Relaxed structures: P-6m2 NbN(10-11) on R-3c Ni3C(10-14)

8 cells of NbN(10-11) on 3 of Ni3C(10-14), with [2-1-1-3] along [3-2-1-1]; the film is strained by +3.7% and −1.8% in the plane and −0.4% along its normal. The learned potential PET-MAD placed the film on the substrate, for up to three pairs of terminations. DFT then relaxed up to 6 Å on each side of the interface, with the rest of the substrate held and the rest of the film rigid, and the same atoms of each slab alone.

The interface (30 C, 56 N, 56 Nb and 90 Ni atoms), relaxed in r2SCAN+rVV10:
232
Lattice="4.548 6.7619 0 -9.096 6.7619 0 0 0 38.4" pbc="T T F"
Ni -6.129 5.391 7.032
Ni -1.581 5.391 7.032
Ni 2.967 5.391 7.032
Ni -7.511 8.771 7.032
Ni -2.963 8.771 7.032
Ni 1.585 8.771 7.032
C 0.004 1.336 7.508
C -4.551 4.717 7.511
C -0.003 4.717 7.511
C -4.544 8.098 7.508
C 0.004 8.098 7.508
C -4.551 11.479 7.511
Ni -0.744 3.026 7.641
Ni -8.351 6.407 7.639
Ni -3.803 6.407 7.639
Ni 0.745 6.407 7.639
Ni -5.293 9.788 7.641
Ni -0.744 9.788 7.641
Ni -3.048 4.032 8.359
Ni 1.5 4.032 8.359
Ni -6.044 7.412 8.36
Ni -1.496 7.412 8.36
Ni 3.052 7.412 8.36
Ni -3.048 10.793 8.359
Ni 0.706 1.657 9.285
Ni -5.252 5.037 9.286
Ni -0.704 5.037 9.286
Ni -3.842 8.419 9.285
Ni 0.706 8.419 9.285
Ni -5.252 11.799 9.286
C -2.27 4.371 10.042
C 2.278 4.371 10.042
C -6.825 7.751 10.042
C -2.277 7.751 10.042
C 2.271 7.751 10.042
C -2.27 11.133 10.042
Ni -1.504 2.677 10.065
Ni -7.594 6.058 10.063
Ni -3.046 6.058 10.063
Ni 1.502 6.058 10.063
Ni -6.052 9.439 10.065
Ni -1.504 9.439 10.065
Ni -3.797 3.665 10.858
Ni 0.751 3.665 10.858
Ni -5.298 7.046 10.858
Ni -0.75 7.046 10.858
Ni 3.798 7.046 10.858
Ni -3.797 10.427 10.858
Ni -6.081 4.719 11.721
Ni -1.533 4.719 11.721
Ni 3.014 4.719 11.721
Ni -7.562 8.1 11.721
Ni -3.014 8.1 11.721
Ni 1.534 8.1 11.721
C 0 0.644 12.529
Ni -0.793 2.334 12.529
C -4.548 4.025 12.529
C 0 4.025 12.529
Ni -3.755 5.715 12.529
Ni 0.793 5.715 12.529
C -4.548 7.406 12.529
C 0 7.406 12.529
Ni -5.341 9.096 12.529
Ni -0.793 9.096 12.529
C -4.548 10.787 12.529
Ni -3.755 12.477 12.529
Ni -3.007 3.343 13.325
Ni 1.518 3.312 13.313
Ni -6.081 6.703 13.31
Ni -1.516 6.698 13.329
Ni -3.021 10.103 13.337
Ni 3.013 6.712 13.36
Ni -5.306 4.395 14.193
Ni -0.744 4.399 14.209
Ni -8.384 7.745 14.214
Ni -3.786 7.769 14.177
Ni 0.719 7.752 14.236
Ni -5.326 11.125 14.194
Ni -1.493 8.777 14.948
Ni -1.548 1.989 15.004
C -2.26 3.716 15.017
C 2.219 3.665 14.977
Ni -3.051 5.405 14.996
Ni 1.44 5.363 15.015
C 2.24 7.047 15.047
C -6.823 7.062 14.965
C -2.224 7.066 14.995
Ni -6.048 8.748 14.966
C -2.28 10.461 15.025
Ni -3.071 12.141 14.978
Ni -3.841 3.088 15.73
Ni 0.664 2.976 15.789
Ni 3.788 6.301 15.796
Ni -5.284 6.389 15.777
Ni -3.857 9.815 15.789
Ni -0.757 6.431 15.945
Ni -3.102 7.538 16.572
Ni -1.52 4.157 16.726
Ni -7.536 7.37 16.654
Ni -6.187 10.684 16.673
Ni -1.486 10.824 16.714
Ni 1.538 7.271 16.794
Ni -0.696 8.517 17.286
Ni -0.778 1.505 17.363
Ni 0.718 4.982 17.444
C -0.105 3.289 17.496
C -4.493 3.406 17.486
Ni -3.764 5.115 17.506
C -4.533 6.811 17.451
Ni -5.38 8.469 17.468
C -4.622 10.171 17.491
Ni -3.631 11.731 17.486
C -4.46 13.399 17.452
Ni -2.898 2.659 17.985
C 0.094 6.796 17.957
Ni 1.383 2.487 18.19
Ni 3.191 5.728 18.176
Ni -6.061 6.109 18.203
Ni -1.76 6.567 18.229
Ni -3.085 9.35 18.178
Nb -8.235 6.713 19.65
Nb -0.871 2.505 19.738
Nb -4.169 7.417 19.695
Nb -5.834 10.084 19.654
Nb -1.875 10.864 19.74
Nb -2.543 4.827 19.8
Nb 1.342 5.907 19.759
Nb -0.218 8.294 19.753
N 3.633 5.504 20.122
N -6.005 6.299 20.147
N -7.664 8.875 20.098
N -3.649 9.628 20.129
N -2.024 7.055 20.179
N 1.918 8.017 20.238
N -4.327 3.72 20.29
N -0.355 4.598 20.267
Nb 0.957 3.62 21.633
Nb 3.209 7.01 21.64
Nb -6.431 7.859 21.6
Nb -2.457 8.668 21.644
Nb -4.15 11.239 21.604
Nb -3.059 2.748 21.712
Nb -4.745 5.299 21.673
Nb -0.786 6.13 21.691
N -8.232 6.652 21.94
N -5.931 10.021 21.929
N -0.838 2.401 21.993
N -2.569 4.92 22.027
N 1.427 5.785 22.001
N -4.255 7.474 21.965
N -0.301 8.303 22.023
N -1.991 10.864 21.977
Nb 0.435 1.421 23.546
Nb 2.71 4.803 23.546
Nb -6.971 5.659 23.547
Nb -4.688 9.036 23.539
Nb -1.275 3.946 23.576
Nb -2.994 6.494 23.569
Nb 0.993 7.326 23.575
Nb -0.724 9.871 23.573
N -3.078 2.736 23.907
N 0.915 3.584 23.874
N -4.791 5.282 23.891
N -0.807 6.117 23.9
N 3.183 6.965 23.877
N -6.483 7.819 23.86
N -2.516 8.657 23.882
N -4.211 11.199 23.86
Nb -1.793 1.766 25.455
Nb -3.499 4.301 25.455
Nb 0.481 5.146 25.455
Nb -5.204 6.837 25.455
Nb -1.225 7.682 25.455
Nb -6.91 9.373 25.455
Nb -2.93 10.218 25.455
Nb -4.636 12.754 25.455
N 0.386 1.393 25.779
N -1.319 3.929 25.779
N 2.66 4.774 25.779
N -7.004 5.62 25.779
N -3.025 6.465 25.779
N 0.955 7.31 25.779
N -4.73 9.001 25.779
N -0.751 9.846 25.779
Nb -0.038 2.951 27.355
Nb -5.723 4.641 27.355
Nb -1.743 5.487 27.355
Nb 2.236 6.332 27.355
Nb -7.428 7.177 27.355
Nb -3.449 8.022 27.355
Nb 0.53 8.868 27.355
Nb -5.154 10.558 27.355
N -1.841 1.733 27.673
N -3.547 4.269 27.673
N 0.433 5.114 27.673
N -5.252 6.804 27.673
N -1.273 7.649 27.673
N -6.958 9.34 27.673
N -2.978 10.185 27.673
N -4.684 12.721 27.673
Nb -0.568 0.75 29.277
Nb -2.274 3.286 29.277
Nb 1.706 4.131 29.277
Nb -3.979 5.822 29.277
Nb 0 6.667 29.277
Nb -5.685 8.357 29.277
Nb -1.705 9.203 29.277
Nb -3.411 11.738 29.277
N -0.082 2.919 29.582
N -5.767 4.61 29.582
N -1.788 5.455 29.582
N 2.192 6.3 29.582
N -7.473 7.145 29.582
N -3.493 7.991 29.582
N 0.486 8.836 29.582
N -5.199 10.526 29.582
Nb 1.25 1.979 31.148
Nb -4.435 3.67 31.148
Nb -0.456 4.515 31.148
Nb 3.524 5.36 31.148
Nb -6.141 6.205 31.148
Nb -2.161 7.051 31.148
Nb 1.818 7.896 31.148
Nb -3.867 9.586 31.148
N -0.696 0.664 31.401
N -2.401 3.2 31.401
N 1.578 4.045 31.401
N -4.107 5.735 31.401
N -0.128 6.58 31.401
N -5.812 8.271 31.401
N -1.833 9.116 31.401
N -3.538 11.652 31.401

The strained slab of P-6m2 NbN(10-11) alone (56 N and 56 Nb atoms), relaxed in r2SCAN+rVV10:
112
Lattice="4.548 6.7619 0 -9.096 6.7619 0 0 0 25.6" pbc="T T F"
Nb -0.922 2.422 6.99
Nb -2.627 4.957 6.99
Nb 1.352 5.803 6.99
Nb -8.312 6.648 6.99
Nb -4.333 7.494 6.99
Nb -0.353 8.338 6.99
Nb -6.038 10.029 6.99
Nb -2.059 10.874 6.99
N 1.317 2.09 7.323
N -4.368 3.78 7.323
N -0.389 4.625 7.323
N 3.591 5.47 7.323
N -6.074 6.316 7.323
N -2.094 7.161 7.323
N 1.885 8.006 7.323
N -3.8 9.697 7.323
Nb -3.117 2.783 8.838
Nb 0.862 3.628 8.838
Nb -4.823 5.319 8.838
Nb -0.843 6.164 8.838
Nb 3.136 7.009 8.838
Nb -6.528 7.854 8.838
Nb -2.549 8.699 8.838
Nb -4.254 11.235 8.838
N -0.925 2.42 9.151
N -2.631 4.956 9.151
N 1.349 5.801 9.151
N -8.316 6.646 9.151
N -4.337 7.491 9.151
N -0.357 8.336 9.151
N -6.042 10.027 9.151
N -2.062 10.872 9.151
Nb 0.344 1.434 10.749
Nb -1.362 3.969 10.749
Nb 2.618 4.814 10.749
Nb -7.047 5.66 10.749
Nb -3.067 6.505 10.749
Nb 0.912 7.35 10.749
Nb -4.773 9.041 10.749
Nb -0.793 9.886 10.749
N -3.154 2.757 11.067
N 0.825 3.603 11.067
N -4.86 5.293 11.067
N -0.88 6.138 11.067
N 3.099 6.984 11.067
N -6.565 7.829 11.067
N -2.586 8.674 11.067
N -4.291 11.21 11.067
Nb -1.87 1.782 12.642
Nb -3.575 4.318 12.642
Nb 0.404 5.163 12.642
Nb -5.281 6.853 12.642
Nb -1.301 7.699 12.642
Nb -6.986 9.389 12.642
Nb -3.007 10.234 12.642
Nb -4.712 12.77 12.642
N 0.31 1.41 12.966
N -1.396 3.946 12.966
N 2.584 4.791 12.966
N -7.081 5.636 12.966
N -3.101 6.481 12.966
N 0.878 7.326 12.966
N -4.807 9.017 12.966
N -0.827 9.862 12.966
Nb -0.115 2.967 14.542
Nb -5.8 4.658 14.542
Nb -1.82 5.503 14.542
Nb 2.159 6.348 14.542
Nb -7.505 7.194 14.542
Nb -3.526 8.039 14.542
Nb 0.454 8.884 14.542
Nb -5.231 10.575 14.542
N -1.918 1.749 14.86
N -3.623 4.285 14.86
N 0.356 5.13 14.86
N -5.329 6.821 14.86
N -1.349 7.666 14.86
N -7.034 9.356 14.86
N -3.055 10.202 14.86
N -4.76 12.737 14.86
Nb -0.645 0.767 16.463
Nb -2.35 3.302 16.463
Nb 1.629 4.147 16.463
Nb -4.056 5.838 16.463
Nb -0.076 6.683 16.463
Nb -5.761 8.374 16.463
Nb -1.782 9.219 16.463
Nb -3.487 11.755 16.463
N -0.159 2.936 16.769
N -5.844 4.626 16.769
N -1.864 5.471 16.769
N 2.115 6.317 16.769
N -7.549 7.162 16.769
N -3.57 8.007 16.769
N 0.41 8.852 16.769
N -5.275 10.543 16.769
Nb 1.173 1.995 18.335
Nb -4.512 3.686 18.335
Nb -0.532 4.531 18.335
Nb 3.447 5.377 18.335
Nb -6.217 6.222 18.335
Nb -2.238 7.067 18.335
Nb 1.742 7.912 18.335
Nb -3.943 9.603 18.335
N -0.773 0.68 18.588
N -2.478 3.216 18.588
N 1.501 4.061 18.588
N -4.183 5.752 18.588
N -0.204 6.597 18.588
N -5.889 8.287 18.588
N -1.91 9.133 18.588
N -3.615 11.668 18.588

The interface (30 C, 56 N, 56 Nb and 90 Ni atoms), relaxed in r2SCAN+rVV10:
232
Lattice="4.548 6.7619 0 -9.096 6.7619 0 0 0 38.4" pbc="T T F"
C -2.329 5.019 6.921
C 2.219 5.019 6.921
C -6.767 8.398 6.921
C -2.219 8.398 6.921
C 2.329 8.398 6.921
C -2.329 11.781 6.921
Ni -1.612 3.353 7.056
Ni -7.488 6.735 7.057
Ni -2.941 6.735 7.057
Ni 1.607 6.735 7.057
Ni -6.16 10.115 7.056
Ni -1.612 10.115 7.056
Ni -0.725 0.936 7.707
Ni -3.819 4.316 7.707
Ni 0.729 4.316 7.707
Ni -5.273 7.698 7.707
Ni -0.725 7.698 7.707
Ni -3.819 11.078 7.707
Ni -6.049 5.388 8.524
Ni -1.501 5.388 8.524
Ni 3.047 5.388 8.524
Ni -7.592 8.766 8.527
Ni -3.044 8.766 8.527
Ni 1.504 8.766 8.527
C 0 1.304 9.376
Ni -0.789 2.994 9.406
C -4.548 4.684 9.375
C 0 4.684 9.375
Ni -8.308 6.374 9.409
Ni -3.76 6.374 9.409
Ni 0.788 6.374 9.409
C -4.548 8.066 9.376
C 0.001 8.066 9.376
Ni -5.337 9.756 9.406
Ni -0.789 9.756 9.406
C -4.548 11.446 9.375
Ni -3.014 3.985 10.178
Ni 1.534 3.985 10.178
Ni -6.08 7.365 10.179
Ni -1.532 7.365 10.179
Ni 3.016 7.365 10.179
Ni -3.014 10.747 10.178
Ni 0.742 1.667 11.05
Ni -5.29 5.046 11.05
Ni -0.742 5.046 11.05
Ni -3.806 8.429 11.05
Ni 0.742 8.429 11.05
Ni -5.29 11.808 11.05
Ni -1.481 2.656 11.848
C -2.274 4.347 11.848
C 2.274 4.347 11.848
Ni -7.615 6.037 11.848
Ni -3.067 6.037 11.848
Ni 1.481 6.037 11.848
C -6.822 7.728 11.848
C -2.274 7.728 11.848
C 2.274 7.728 11.848
Ni -6.029 9.418 11.848
Ni -1.481 9.418 11.848
C -2.274 11.109 11.848
Ni -3.808 3.653 12.656
Ni 0.741 3.653 12.656
Ni -5.288 7.034 12.656
Ni -0.74 7.034 12.656
Ni 3.807 7.034 12.656
Ni -3.808 10.415 12.656
Ni -6.098 4.701 13.531
Ni -1.536 4.696 13.519
Ni 3.043 4.691 13.528
Ni -7.548 8.081 13.524
Ni -3.057 8.088 13.521
Ni 1.508 8.094 13.51
C 0.015 0.62 14.318
Ni -0.771 2.314 14.295
C -4.575 3.987 14.331
C 0.022 4.004 14.306
Ni -3.808 5.685 14.328
Ni 0.786 5.698 14.293
C -4.59 7.38 14.348
C -0.025 7.387 14.302
Ni -0.825 9.069 14.34
C -4.502 10.76 14.346
Ni -3.741 12.456 14.343
Ni -5.328 9.084 14.387
Ni -3.006 3.291 15.074
Ni 1.567 3.308 15.121
Ni -1.591 6.694 15.067
Ni 2.983 6.733 15.071
Ni -6.145 6.717 15.172
Ni -2.982 10.084 15.207
Ni -0.72 4.356 15.946
Ni -5.364 4.311 15.985
Ni -3.834 7.695 16.016
Ni 0.662 7.714 15.971
Ni -8.324 7.758 15.963
Ni -5.236 11.138 16.007
C -2.23 3.611 16.722
Ni 1.458 5.389 16.732
C -2.292 6.949 16.738
C 2.246 7.11 16.735
Ni -1.347 1.972 16.837
C 2.306 3.709 16.774
Ni -3.119 5.231 16.802
C -6.883 7.01 16.927
Ni -6.076 8.731 16.983
Ni -1.505 8.669 16.981
C -2.298 10.387 16.979
Ni -3.104 12.062 17.262
Ni -5.273 6.293 17.493
Ni 3.783 6.484 17.507
Ni -3.57 2.801 17.633
Ni -0.777 6.279 17.561
Ni -3.87 9.626 17.592
Ni 0.824 3.189 17.698
Ni -1.375 3.996 18.317
Ni 1.308 7.266 18.305
Ni -7.898 7.654 18.348
Ni -0.944 10.69 18.34
Ni -5.996 11.096 18.339
Ni -3.054 7.139 18.376
Nb -1.606 1.791 19.783
Nb -3.418 4.436 19.812
Nb 0.615 5.14 19.762
Nb -5.206 6.861 19.84
Nb -1.057 7.754 19.783
Nb -2.91 10.228 19.834
Nb -6.782 9.348 19.895
Nb -4.49 12.706 19.865
N 0.543 1.369 20.228
N -1.166 3.998 20.224
N 2.817 4.769 20.241
N -2.931 6.56 20.234
N 1.138 7.359 20.213
N -0.648 9.96 20.187
N -4.644 9.008 20.349
N -6.917 5.641 20.365
Nb 0.081 2.985 21.731
Nb -1.616 5.545 21.708
Nb 2.36 6.361 21.72
Nb -3.353 8.052 21.748
Nb 0.668 8.922 21.697
Nb -5.633 4.675 21.754
Nb -7.331 7.187 21.791
Nb -5.051 10.567 21.784
N -1.705 1.776 22.03
N -3.411 4.326 22.038
N 0.566 5.157 22.032
N -1.122 7.708 22.028
N -5.139 6.828 22.109
N -6.848 9.372 22.103
N -2.868 10.205 22.083
N -4.575 12.751 22.102
Nb -0.45 0.793 23.65
Nb -2.143 3.335 23.633
Nb 1.824 4.176 23.649
Nb -3.849 5.857 23.646
Nb 0.134 6.714 23.63
Nb -1.571 9.238 23.641
Nb -5.562 8.388 23.669
Nb -3.291 11.769 23.668
N 0.612 8.876 23.949
N 0.03 2.961 23.964
N -5.648 4.64 23.974
N -1.663 5.496 23.953
N 2.305 6.339 23.961
N -7.361 7.178 23.993
N -3.369 8.024 23.97
N -5.086 10.559 23.991
Nb 1.319 1.98 25.544
Nb -4.366 3.671 25.544
Nb -0.386 4.516 25.544
Nb 3.593 5.361 25.544
Nb -6.071 6.206 25.544
Nb -2.092 7.052 25.544
Nb 1.888 7.897 25.544
Nb -3.797 9.587 25.544
N -0.48 0.763 25.868
N -2.186 3.298 25.868
N 1.794 4.144 25.868
N -3.892 5.834 25.868
N 0.088 6.679 25.868
N -5.597 8.37 25.868
N -1.618 9.215 25.868
N -3.323 11.751 25.868
Nb -0.905 2.32 27.444
Nb -2.61 4.856 27.444
Nb 1.369 5.701 27.444
Nb -8.296 6.546 27.444
Nb -4.316 7.392 27.444
Nb -0.336 8.237 27.444
Nb -6.021 9.927 27.444
Nb -2.042 10.773 27.444
N 1.271 1.947 27.762
N -4.414 3.638 27.762
N -0.434 4.483 27.762
N 3.545 5.328 27.762
N -6.119 6.173 27.762
N -2.14 7.019 27.762
N 1.84 7.864 27.762
N -3.845 9.555 27.762
Nb -3.14 2.655 29.366
Nb 0.839 3.5 29.366
Nb -4.846 5.191 29.366
Nb -0.867 6.036 29.366
Nb 3.113 6.881 29.366
Nb -6.551 7.727 29.366
Nb -2.572 8.572 29.366
Nb -4.277 11.107 29.366
N -0.949 2.288 29.671
N -2.655 4.824 29.671
N 1.325 5.669 29.671
N -8.34 6.515 29.671
N -4.36 7.36 29.671
N -0.381 8.205 29.671
N -6.066 9.896 29.671
N -2.086 10.741 29.671
Nb 0.383 1.348 31.237
Nb -1.323 3.884 31.237
Nb 2.657 4.729 31.237
Nb -7.008 5.575 31.237
Nb -3.028 6.42 31.237
Nb 0.951 7.265 31.237
Nb -4.734 8.956 31.237
Nb -0.754 9.801 31.237
N -3.268 2.569 31.49
N 0.711 3.414 31.49
N -4.974 5.105 31.49
N -0.994 5.95 31.49
N 2.985 6.795 31.49
N -6.679 7.64 31.49
N -2.7 8.486 31.49
N -4.405 11.021 31.49

The interface (30 C, 56 N, 56 Nb and 90 Ni atoms), relaxed in r2SCAN+rVV10:
232
Lattice="4.548 6.7619 0 -9.096 6.7619 0 0 0 38.4" pbc="T T F"
Ni -1.069 0.908 6.857
Ni -3.477 4.288 6.856
Ni 1.071 4.288 6.856
Ni -5.616 7.67 6.857
Ni -1.069 7.67 6.857
Ni -3.477 11.05 6.856
Ni -6.071 5.443 7.575
Ni -1.523 5.443 7.575
Ni 3.025 5.443 7.575
Ni -7.571 8.824 7.576
Ni -3.023 8.824 7.576
Ni 1.525 8.824 7.576
C 0.007 1.329 8.22
C -4.553 4.71 8.219
C -0.005 4.71 8.219
C -4.541 8.091 8.22
C 0.007 8.091 8.22
C -4.553 11.472 8.219
Ni -0.824 3.028 8.291
Ni -8.271 6.408 8.29
Ni -3.723 6.408 8.29
Ni 0.825 6.408 8.29
Ni -5.372 9.79 8.291
Ni -0.824 9.79 8.291
Ni -3.028 4.005 9.17
Ni 1.52 4.005 9.17
Ni -6.066 7.385 9.171
Ni -1.518 7.385 9.171
Ni 3.03 7.385 9.171
Ni -3.028 10.767 9.17
Ni 0.715 1.656 9.977
Ni -5.263 5.036 9.976
Ni -0.715 5.036 9.976
Ni -3.833 8.418 9.977
Ni 0.715 8.418 9.977
Ni -5.263 11.798 9.976
Ni -1.485 2.671 10.808
C -2.256 4.371 10.797
C 2.292 4.371 10.797
Ni -7.613 6.052 10.808
Ni -3.065 6.052 10.808
Ni 1.483 6.052 10.808
C -6.839 7.751 10.797
C -2.292 7.751 10.797
C 2.256 7.751 10.797
Ni -6.032 9.433 10.808
Ni -1.485 9.433 10.808
C -2.256 11.133 10.797
Ni -3.794 3.661 11.609
Ni 0.754 3.661 11.609
Ni -5.301 7.042 11.609
Ni -0.753 7.042 11.609
Ni 3.795 7.042 11.609
Ni -3.794 10.423 11.609
Ni -6.081 4.719 12.467
Ni -1.533 4.719 12.467
Ni 3.014 4.719 12.467
Ni -7.562 8.1 12.467
Ni -3.014 8.1 12.467
Ni 1.534 8.1 12.467
C 0 0.644 13.275
Ni -0.793 2.334 13.275
C -4.548 4.025 13.275
C 0 4.025 13.275
Ni -3.755 5.715 13.275
Ni 0.793 5.715 13.275
C -4.548 7.406 13.275
C 0 7.406 13.275
Ni -5.341 9.096 13.275
Ni -0.793 9.096 13.275
C -4.548 10.787 13.275
Ni -3.755 12.477 13.275
Ni -1.54 6.746 14.041
Ni 3.002 6.703 14.021
Ni -2.947 10.127 14.002
Ni -3.039 3.28 14.056
Ni 1.51 3.324 14.143
Ni -6.058 6.74 14.211
Ni -0.76 4.354 14.921
Ni -8.329 7.812 14.935
Ni 0.772 7.761 14.926
Ni -5.372 11.131 14.889
Ni -5.236 4.406 15.002
Ni -3.777 7.719 14.953
Ni -2.996 5.353 15.52
C -2.337 3.624 15.717
Ni 1.547 5.376 15.723
C 2.3 7.076 15.693
C -2.199 10.434 15.725
Ni -3.035 12.122 15.71
Ni -1.455 1.988 15.754
C -2.234 7.031 15.758
Ni -6.094 8.735 15.823
Ni -1.459 8.723 15.817
C 2.234 3.662 15.873
C -6.911 7.084 15.918
Ni -3.848 9.782 16.207
Ni -0.585 6.323 16.4
Ni 3.85 6.371 16.413
Ni -3.719 2.795 16.696
Ni 0.61 3.219 16.699
Ni -1.741 4.239 17.356
Ni -6.023 6.359 17.424
Ni -5.806 10.854 17.377
Ni 1.634 7.341 17.466
Ni -7.893 7.827 17.509
Ni -4.143 4.953 17.605
Ni -2.649 6.777 17.591
Ni -1.972 10.502 17.647
C -4.04 10.287 17.926
C -0.341 0.262 18.048
Ni -4.843 8.517 18
C 0.087 6.584 18.067
Ni 1.125 5.081 18.238
C -4.374 6.762 18.156
Ni -0.76 8.207 18.184
Ni -1.036 1.96 18.285
C -0.311 3.757 18.342
C -0.166 10.014 18.263
Ni -3.851 12.25 18.273
Nb -1.048 5.5 19.779
Nb 2.998 6.335 19.818
Nb 1.209 8.979 19.808
Nb 0.776 2.929 19.923
Nb -5.059 4.637 19.93
Nb -6.663 7.18 19.882
Nb -2.848 8.014 19.898
Nb -4.47 10.478 19.992
N -1.089 1.775 20.315
N 1.226 5.13 20.288
N -0.571 7.737 20.318
N -3.891 12.707 20.323
N -2.824 4.286 20.367
N -6.198 9.33 20.41
N -2.263 10.183 20.426
N -4.545 6.8 20.491
Nb 0.729 6.698 21.739
Nb 0.174 0.753 21.784
Nb -1.547 3.305 21.784
Nb 2.439 4.154 21.831
Nb -3.248 5.81 21.822
Nb -1 9.213 21.818
Nb -2.689 11.741 21.836
Nb -4.972 8.347 21.875
N 0.651 2.941 22.143
N -1.048 5.471 22.089
N 2.921 6.326 22.098
N 1.216 8.857 22.105
N -5.046 4.604 22.179
N -6.759 7.147 22.169
N -2.768 7.987 22.155
N -4.474 10.531 22.216
Nb -3.768 3.626 23.722
Nb 0.207 4.489 23.706
Nb -5.479 6.16 23.74
Nb -1.487 7.007 23.712
Nb 2.481 7.863 23.697
Nb -7.192 8.708 23.73
Nb -3.203 9.549 23.744
Nb -4.911 12.096 23.728
N 0.112 0.733 24.037
N -1.586 3.266 24.03
N -3.285 5.795 24.049
N 0.69 6.648 24.019
N -1.016 9.174 24.05
N 2.387 4.118 24.054
N -5.003 8.331 24.073
N -2.729 11.716 24.065
Nb -0.306 2.287 25.62
Nb -2.012 4.823 25.62
Nb 1.968 5.668 25.62
Nb -7.697 6.513 25.62
Nb -3.717 7.359 25.62
Nb 0.262 8.204 25.62
Nb -5.423 9.894 25.62
Nb -1.443 10.739 25.62
N -3.812 3.605 25.944
N 0.168 4.451 25.944
N -5.517 6.141 25.944
N -1.538 6.986 25.944
N 2.442 7.832 25.944
N -7.223 8.677 25.944
N -3.243 9.522 25.944
N -4.949 12.058 25.944
Nb -2.531 2.627 27.52
Nb 1.449 3.473 27.52
Nb -4.236 5.163 27.52
Nb -0.257 6.008 27.52
Nb 3.723 6.854 27.52
Nb -5.942 7.699 27.52
Nb -1.962 8.544 27.52
Nb -3.668 11.08 27.52
N -0.355 2.254 27.838
N -2.06 4.79 27.838
N 1.919 5.635 27.838
N -7.745 6.481 27.838
N -3.766 7.326 27.838
N 0.214 8.171 27.838
N -5.471 9.861 27.838
N -1.492 10.707 27.838
Nb -0.787 3.807 29.441
Nb -6.472 5.498 29.441
Nb -2.492 6.343 29.441
Nb 1.487 7.188 29.441
Nb -8.177 8.034 29.441
Nb -4.198 8.879 29.441
Nb -0.218 9.724 29.441
Nb -5.903 11.415 29.441
N -2.575 2.596 29.747
N 1.405 3.441 29.747
N -4.28 5.131 29.747
N -0.301 5.976 29.747
N 3.678 6.822 29.747
N -5.986 7.667 29.747
N -2.006 8.512 29.747
N -3.712 11.048 29.747
Nb -1.243 1.655 31.312
Nb -2.948 4.191 31.312
Nb 1.031 5.036 31.312
Nb -4.654 6.727 31.312
Nb -0.674 7.572 31.312
Nb -6.359 9.263 31.312
Nb -2.38 10.108 31.312
Nb -4.085 12.643 31.312
N 0.791 1.185 31.566
N -0.915 3.721 31.566
N 3.065 4.566 31.566
N -6.6 5.412 31.566
N -2.62 6.257 31.566
N 1.359 7.102 31.566
N -4.326 8.793 31.566
N -0.346 9.638 31.566
